Relaxed crystal structures

Rb2CdO2 (I4/mmm), relaxed in r2SCAN:
{"group": "I4/mmm", "cell": {"a": 4.105, "c": 14.439}, "sites": [["Cd", "2a", 0, 0, 0], ["Rb", "4e", 0, 0, 0.3296], ["O", "4e", 0, 0, 0.1354]]}

BaCdO2 (P3221), relaxed in r2SCAN:
{"group": "P3_221", "cell": {"a": 6.15, "c": 7.18}, "sites": [["Cd", "3a", 0.388, 0, "2/3"], ["Ba", "3b", 0.3502, 0, "1/6"], ["O", "6c", 0.4105, 0.335, 0.7729]]}

Ba8Cd8O15(O2) (P1), no spin, relaxed in r2SCAN:
{"group": "P1", "cell": {"a": 6.211, "b": 7.397, "c": 12.105, "alpha": 89.63, "beta": 89.19, "gamma": 91.33}, "sites": [["Ba", "1a", 0.1009, 0.125, 0.1427], ["Ba", "1a", 0.1049, 0.6251, 0.1443], ["Ba", "1a", 0.3854, 0.3544, 0.6462], ["Ba", "1a", 0.4116, 0.8433, 0.6363], ["Ba", "1a", 0.8743, 0.3917, 0.8655], ["Ba", "1a", 0.9032, 0.8754, 0.857], ["Ba", "1a", 0.5913, 0.1221, 0.3525], ["Ba", "1a", 0.5994, 0.6202, 0.3575], ["Cd", "1a", 0.4384, 0.1174, 0.9093], ["Cd", "1a", 0.3986, 0.6201, 0.893], ["Cd", "1a", 0.0875, 0.3741, 0.3909], ["Cd", "1a", 0.0874, 0.8717, 0.3921], ["Cd", "1a", 0.5926, 0.3811, 0.1107], ["Cd", "1a", 0.5963, 0.8672, 0.1101], ["Cd", "1a", 0.8736, 0.1212, 0.5926], ["Cd", "1a", 0.907, 0.617, 0.6065], ["O", "1a", 0.1517, 0.1689, 0.8074], ["O", "1a", 0.1395, 0.0655, 0.7063], ["O", "1a", 0.138, 0.6141, 0.7482], ["O", "1a", 0.3525, 0.3735, 0.2507], ["O", "1a", 0.3536, 0.8723, 0.2491], ["O", "1a", 0.8517, 0.3725, 0.2508], ["O", "1a", 0.8535, 0.8722, 0.2512], ["O", "1a", 0.6457, 0.1189, 0.7507], ["O", "1a", 0.6382, 0.6188, 0.7521], ["O", "1a", 0.2051, 0.1257, 0.4748], ["O", "1a", 0.2105, 0.6212, 0.4812], ["O", "1a", 0.2948, 0.376, 0.9904], ["O", "1a", 0.2855, 0.8635, 0.9843], ["O", "1a", 0.7626, 0.3745, 0.5164], ["O", "1a", 0.7749, 0.8606, 0.5134], ["O", "1a", 0.7222, 0.1259, 0.0251], ["O", "1a", 0.7278, 0.6293, 0.0202]]}

Rb2CdO2 (P-62m), relaxed in r2SCAN:
{"group": "P-62m", "cell": {"a": 7.09, "c": 5.6}, "sites": [["Cd", "2c", "1/3", "2/3", 0], ["O", "3f", 0.4369, 0, 0], ["O", "1b", 0, 0, 0.5], ["Rb", "1a", 0, 0, 0], ["Rb", "3g", 0.6502, 0, 0.5]]}

Rb2CdO2 (Cm), no spin, relaxed in r2SCAN:
{"group": "Cm", "cell": {"a": 7.234, "b": 10.199, "c": 6.235, "beta": 93.5}, "sites": [["Rb", "2a", 0, 0, 0], ["Rb", "2a", 0.3271, 0, 0.4117], ["Rb", "4b", 0.0487, 0.322, 0.8838], ["Cd", "4b", 0.2966, 0.3338, 0.4267], ["O", "2a", 0.301, 0, 0.8482], ["O", "2a", 0.7477, 0, 0.6226], ["O", "4b", 0.0487, 0.232, 0.3153]]}

Rb2CdO2 (P21/c), relaxed in r2SCAN:
{"group": "P2_1/c", "cell": {"a": 8.924, "b": 6.853, "c": 6.866, "beta": 98.75}, "sites": [["Cd", "4e", 0.1246, 0.0971, 0.6544], ["O", "4e", 0.0556, 0.1526, 0.3328], ["O", "4e", 0.3418, -0.0357, 0.7422], ["Rb", "4e", 0.1856, 0.616, 0.5982], ["Rb", "4e", 0.4616, 0.2629, 0.9883]]}

Cs2Cd2O3 (P21/c), relaxed in r2SCAN:
{"group": "P2_1/c", "cell": {"a": 6.545, "b": 6.802, "c": 7.205, "beta": 115.4}, "sites": [["Cd", "4e", 0.1634, 0.1167, 0.4222], ["O", "4e", 0.0937, 0.1356, 0.701], ["O", "2d", 0.5, 0, 0.5], ["Cs", "4e", 0.3173, 0.6332, 0.581]]}

Cs2Cd2O3 (P21/c), relaxed in SCAN:
{"group": "P2_1/c", "cell": {"a": 6.526, "b": 6.786, "c": 7.183, "beta": 115.37}, "sites": [["Cd", "4e", 0.1634, 0.1173, 0.4221], ["O", "4e", 0.0939, 0.1349, 0.7012], ["O", "2d", 0.5, 0, 0.5], ["Cs", "4e", 0.3172, 0.6333, 0.5809]]}

Rb2CdO2 (P21/c), relaxed in r2SCAN:
{"group": "P2_1/c", "cell": {"a": 18.461, "b": 6.837, "c": 6.755, "beta": 96.21}, "sites": [["O", "2a", 0, 0, 0], ["O", "2b", 0.5, 0, 0], ["Cd", "4e", 0.1053, 0.885, 0.0987], ["O", "4e", 0.1365, 0.868, 0.4244], ["Rb", "4e", 0.0633, 0.3614, 0.1606], ["Cd", "4e", 0.2229, 0.1117, 0.3901], ["O", "4e", 0.1859, 0.1391, 0.0659], ["O", "4e", 0.3278, 0.9802, 0.4679], ["Rb", "4e", 0.2494, 0.6237, 0.323], ["Rb", "4e", 0.3967, 0.2583, 0.7201], ["Rb", "4e", 0.4191, 0.747, 0.728]]}

K2CdO2 (P21/c), relaxed in r2SCAN:
{"group": "P2_1/c", "cell": {"a": 17.998, "b": 6.705, "c": 6.405, "beta": 94.98}, "sites": [["O", "2a", 0, 0, 0], ["O", "2b", 0.5, 0, 0], ["Cd", "4e", 0.1052, 0.8786, 0.1101], ["O", "4e", 0.1422, 0.8831, 0.4472], ["K", "4e", 0.0716, 0.3512, 0.1716], ["Cd", "4e", 0.2316, 0.1184, 0.3853], ["O", "4e", 0.1895, 0.1232, 0.0486], ["O", "4e", 0.3364, 0.9792, 0.4771], ["K", "4e", 0.2509, 0.6384, 0.313], ["K", "4e", 0.4044, 0.2552, 0.7264], ["K", "4e", 0.4202, 0.7441, 0.7336]]}
